Relaxed surfaces of BaCuSn3 (I4mm)

Miller indices refer to the conventional cell with roughly a = 4.9 Å, c = 10.9 Å. A slab's termination, or an adsorbate's site, needn't be the most stable one. Unless it was free, the lattice is the bulk crystal's, which may come from another functional.

A (112) slab (5 Ba, 5 Cu and 15 Sn atoms), relaxed in r2SCAN+rVV10 with the first 7 atoms held:
25
Lattice="6.481 0 0 0 6.9512 0 0 0 28.9361" pbc="T T F"
Sn 3.579 3.476 12.235
Cu 5.99 0 13.767
Ba 0.884 3.476 14.641
Sn 4.143 1.738 14.652
Sn 4.143 5.213 14.652
Sn 1.716 0 15.169
Cu 4.126 3.476 16.701
Cu 2.989 0 8.594
Sn 1.236 1.897 8.735
Sn 1.236 5.054 8.735
Ba 4.425 3.476 8.81
Sn 5.474 0 9.09
Cu 1.332 3.476 10.931
Ba 2.748 0 11.743
Sn 6.007 1.704 11.676
Sn 6.007 5.248 11.676
Ba 5.491 0 17.478
Sn 2.256 1.768 17.599
Sn 2.256 5.183 17.599
Sn 6.298 3.476 18.196
Cu 2.435 0 19.592
Ba 3.664 3.476 20.544
Sn 0.517 1.637 20.575
Sn 0.517 5.315 20.575
Sn 4.652 0 20.982

A (100) slab (6 Ba, 6 Cu and 18 Sn atoms), relaxed in r2SCAN+rVV10:
30
Lattice="4.9153 0 0 0 10.9405 0 0 0 28.0882" pbc="T T F"
Sn 0 6.512 7.849
Sn 2.458 8.245 7.833
Sn 2.458 2.858 7.989
Ba 0 10.935 7.951
Cu 0 3.936 8.229
Sn 2.458 0.935 10.331
Sn 0 8.208 10.32
Sn 0 2.68 10.442
Ba 2.458 5.489 10.419
Cu 2.458 9.279 10.376
Sn 2.458 2.731 12.815
Cu 0 3.821 12.836
Sn 2.458 8.179 12.82
Ba 0 10.863 12.8
Sn 0 6.43 12.85
Sn 2.458 0.959 15.238
Sn 0 2.709 15.268
Ba 2.458 5.393 15.288
Sn 0 8.202 15.273
Cu 2.458 9.291 15.252
Sn 2.458 8.15 17.647
Ba 0 0.018 17.669
Cu 0 3.809 17.712
Sn 2.458 2.738 17.768
Sn 0 6.405 17.757
Cu 2.458 9.406 19.859
Ba 2.458 5.465 20.137
Sn 0 8.328 20.099
Sn 2.458 1.042 20.239
Sn 0 2.775 20.256

A (103) slab (5 Ba, 5 Cu and 15 Sn atoms), relaxed in r2SCAN+rVV10 with the first 8 atoms held:
25
Lattice="4.9153 0 0 -2.4576 9.1806 0 0 0 28.9794" pbc="T T F"
Sn 2.458 4.898 12.293
Sn 0 2.924 13.758
Sn 2.458 9.076 13.799
Ba 0 6.515 14.473
Cu 2.458 3.571 14.629
Sn 2.458 0.951 15.222
Sn 2.458 5.128 16.728
Sn 2.458 8.158 16.686
Sn -0.003 7.77 7.744
Sn 2.463 1.501 7.958
Ba 2.456 5.087 8.549
Cu 0.006 2.081 8.967
Sn 2.457 8.707 9.333
Sn 0 3.854 10.814
Sn -0.001 6.883 10.762
Ba 2.459 1.238 11.569
Cu 2.456 7.487 11.73
Ba 0 2.55 17.387
Cu 0 8.918 17.604
Sn 0.001 6.269 18.092
Sn 2.458 4.159 19.702
Sn 2.461 1.191 19.801
Cu 0 4.695 20.166
Ba 2.458 7.866 20.205
Sn 0.004 2.294 21.268

A (101) slab (8 Ba, 8 Cu and 24 Sn atoms), relaxed in r2SCAN+rVV10 with the first 22 atoms held:
40
Lattice="6.481 0 0 -2.7533 9.0963 0 0 0 33.7342" pbc="T T F"
Ba 4.612 0.766 12.384
Ba -0.005 5.314 12.384
Sn 1.389 2.087 13.513
Sn 3.253 6.635 13.513
Cu 3.237 3.985 13.958
Cu -1.38 8.534 13.958
Sn 5.443 3.081 15.029
Sn 0.826 7.629 15.029
Sn 6.006 0.194 15.755
Sn 1.389 4.743 15.755
Ba 2.748 1.53 16.867
Ba 4.612 6.078 16.867
Sn -0.475 2.85 17.997
Sn 1.389 7.399 17.997
Cu 5.99 0.201 18.441
Cu 1.373 4.749 18.441
Sn 3.579 3.845 19.513
Sn -1.038 8.393 19.513
Sn 4.143 0.958 20.238
Sn -0.475 5.506 20.238
Ba 0.884 2.294 21.351
Ba 2.748 6.842 21.351
Ba 6.451 0.039 8.128
Sn 3.261 1.34 8.995
Sn -1.311 5.862 9.062
Cu 5.056 3.205 9.684
Cu 0.409 7.859 9.713
Sn 0.904 2.441 10.396
Sn 2.622 6.752 10.363
Sn 3.235 4.014 11.289
Sn -1.463 8.534 11.319
Sn -0.482 8.168 22.464
Sn 4.222 3.585 22.587
Cu 4.204 0.904 22.903
Cu -0.392 5.504 22.91
Sn 6.453 0.079 24.048
Sn 1.784 4.519 24.047
Sn 2.4 1.721 24.791
Sn 4.221 6.193 24.768
Ba 0.899 7.597 25.545

A (215) slab (7 Ba, 7 Cu and 21 Sn atoms), relaxed in r2SCAN+rVV10 with the first 12 atoms held:
35
Lattice="9.5039 0 0 -3.1486 8.9672 0 0 0 25.8865" pbc="T T F"
Sn 6.254 3.65 11.303
Ba 6.958 7.193 11.381
Sn -0.324 4.271 11.783
Sn 0.947 7.411 12.559
Cu 3.478 8.312 12.552
Sn 2.441 0.964 12.854
Ba 3.145 4.507 12.931
Sn 5.367 1.585 13.334
Sn 6.638 4.725 14.11
Cu -0.335 5.626 14.103
Sn 4.983 7.245 14.405
Ba 8.836 1.821 14.482
Sn 7.394 0.127 7.981
Sn 5.657 6.539 7.994
Ba 8.031 3.744 8.297
Sn 0.739 0.868 8.631
Cu -1.439 7.437 8.552
Sn 2.117 3.783 9.361
Sn 0.625 6.318 9.581
Cu 4.585 4.765 9.672
Ba 4.266 0.96 9.778
Sn 3.45 7.056 10.196
Sn 7.903 1.114 10.946
Cu 0.902 2.062 11.072
Sn -1.585 7.831 14.876
Sn 2.91 2.14 15.749
Cu 5.486 2.89 15.681
Sn 1.189 4.557 16.028
Ba 1.922 8.149 16.04
Sn 4.103 5.136 16.53
Cu 1.378 0.417 16.935
Sn 5.394 8.304 17.327
Sn 7.063 1.819 17.508
Ba 7.519 5.307 17.506
Sn 0.373 2.48 18.159

A (213) slab (12 Ba, 12 Cu and 36 Sn atoms), relaxed in r2SCAN+rVV10 with the first 24 atoms held:
60
Lattice="10.9909 0 0 -2.1982 12.7743 0 0 0 27.0957" pbc="T T F"
Ba 2.198 2.275 11.665
Ba 1.099 8.662 11.665
Cu 5.495 4.237 11.766
Cu 4.396 10.625 11.766
Sn 3.297 5.734 12.147
Sn 2.198 12.121 12.147
Sn 5.495 1.999 13.115
Sn 6.595 6.301 13.088
Sn 4.396 8.386 13.115
Sn 5.495 12.688 13.088
Ba 8.793 3.41 13.548
Ba 7.694 9.797 13.548
Cu 1.099 5.372 13.648
Cu 0 11.759 13.648
Sn 0 0.482 14.029
Sn -1.099 6.869 14.029
Sn 3.297 1.049 14.971
Sn 1.099 3.133 14.998
Sn 2.198 7.436 14.971
Sn 0 9.521 14.998
Ba 4.396 4.544 15.43
Ba 3.297 10.932 15.43
Cu 8.793 0.12 15.531
Cu 7.694 6.507 15.531
Ba 0.09 0.179 8.076
Sn 0.845 3.656 8.471
Sn -0.225 9.977 8.509
Cu 3.01 2.207 8.726
Cu 1.982 8.64 8.719
Sn 2.12 6.14 9.13
Sn 1.174 12.499 9.188
Sn 4.442 4.265 9.304
Sn 3.468 10.649 9.253
Ba 6.516 1.349 9.815
Ba 5.425 7.67 9.773
Cu 9.816 3.193 10.105
Cu 8.694 9.647 10.124
Sn 6.495 11.074 10.112
Sn 7.624 4.672 10.155
Sn 8.782 7.235 11.016
Sn 9.808 0.879 11.196
Sn 0.012 5.23 11.19
Sn -1.053 11.617 11.219
Sn 6.617 1.644 15.912
Sn 5.544 7.96 16.044
Sn 8.786 8.517 16.947
Sn 6.6 10.595 16.916
Sn 9.889 2.171 16.953
Sn 7.642 4.246 16.96
Ba -1.031 12.026 17.299
Cu 4.428 1.06 17.361
Ba 0.07 5.645 17.352
Cu 3.305 7.465 17.378
Sn 2.299 2.66 17.848
Sn 1.187 9.037 17.846
Sn 3.419 5.215 18.735
Sn 2.242 11.564 18.726
Sn 5.457 3.182 18.777
Sn 4.385 9.492 18.808
Ba 7.497 0.35 19.013

A (217) slab (9 Ba, 9 Cu and 27 Sn atoms), relaxed in r2SCAN+rVV10 with the first 17 atoms held:
45
Lattice="9.5039 0 0 -1.2711 10.9171 0 0 0 26.9629" pbc="T T F"
Sn 9.18 1.069 11.42
Ba 3.145 8.112 11.721
Sn 4.983 5.006 11.887
Sn 7.909 4.24 12.057
Cu -0.335 6.6 12.304
Sn 6.638 7.412 12.694
Ba 1.874 3.538 12.995
Sn 3.712 0.432 13.161
Sn 5.367 10.583 13.331
Cu 7.898 2.026 13.578
Sn 5.367 2.838 13.968
Ba -0.668 9.881 14.269
Sn 1.17 6.775 14.435
Sn 4.096 6.009 14.605
Cu 5.356 8.369 14.852
Sn 2.825 9.181 15.242
Ba 7.565 5.307 15.543
Sn 0.528 7.748 7.854
Ba -1.229 10.892 7.993
Sn 3.261 6.812 8.254
Sn 2.068 10.193 8.774
Cu 4.357 9.065 8.998
Sn 8.79 3.228 9.216
Ba 6.825 6.333 9.158
Sn 2.171 2.45 9.429
Cu 3.305 4.781 9.957
Sn 0.858 5.641 10.1
Ba 5.569 1.715 10.391
Sn 6.288 9.565 10.565
Sn -0.272 8.786 10.743
Cu 2.181 0.259 11.05
Sn -0.157 2.147 15.77
Sn 2.811 1.519 15.958
Cu 4.207 3.829 16.19
Sn 1.591 4.49 16.545
Ba 6.274 0.796 16.866
Sn 6.828 8.587 17.072
Cu 1.316 10.14 17.136
Sn 0.19 7.821 17.209
Sn 0.26 0.073 18.02
Ba 3.764 6.938 18.01
Sn 5.811 4.064 18.249
Cu 0.035 5.53 18.361
Sn 8.583 3.143 18.605
Sn 7.251 6.43 19.229

A (105) slab (6 Ba, 6 Cu and 18 Sn atoms), relaxed in r2SCAN+rVV10 with the first 13 atoms held:
30
Lattice="4.9153 0 0 -2.4576 13.4508 0 0 0 27.4132" pbc="T T F"
Cu 2.458 1.539 11.509
Sn 0 12.304 11.517
Sn 2.458 7.093 11.898
Ba 0 4.447 11.998
Sn 2.458 10.058 12.517
Sn 0 7.813 13.516
Cu 0 10.5 13.508
Sn 2.458 2.602 13.897
Ba 2.458 13.407 13.997
Sn 2.458 5.568 14.516
Sn 0 3.323 15.515
Cu 0 6.009 15.507
Sn 0 11.563 15.896
Sn 0.001 2.774 7.776
Ba 2.457 0.162 8.125
Sn 0.002 5.585 8.524
Sn 2.459 3.363 9.505
Cu 2.46 5.92 9.639
Sn 2.458 11.577 9.819
Ba 0 8.824 9.995
Sn 0 1.136 10.514
Ba 2.458 8.933 15.969
Sn 2.456 1.02 16.61
Cu -0.002 1.406 17.241
Sn 2.457 12.285 17.622
Ba 2.458 4.525 17.898
Sn -0.001 7.083 17.918
Sn -0.001 9.994 18.607
Cu 2.457 10.22 19.196
Sn 2.456 7.665 19.661
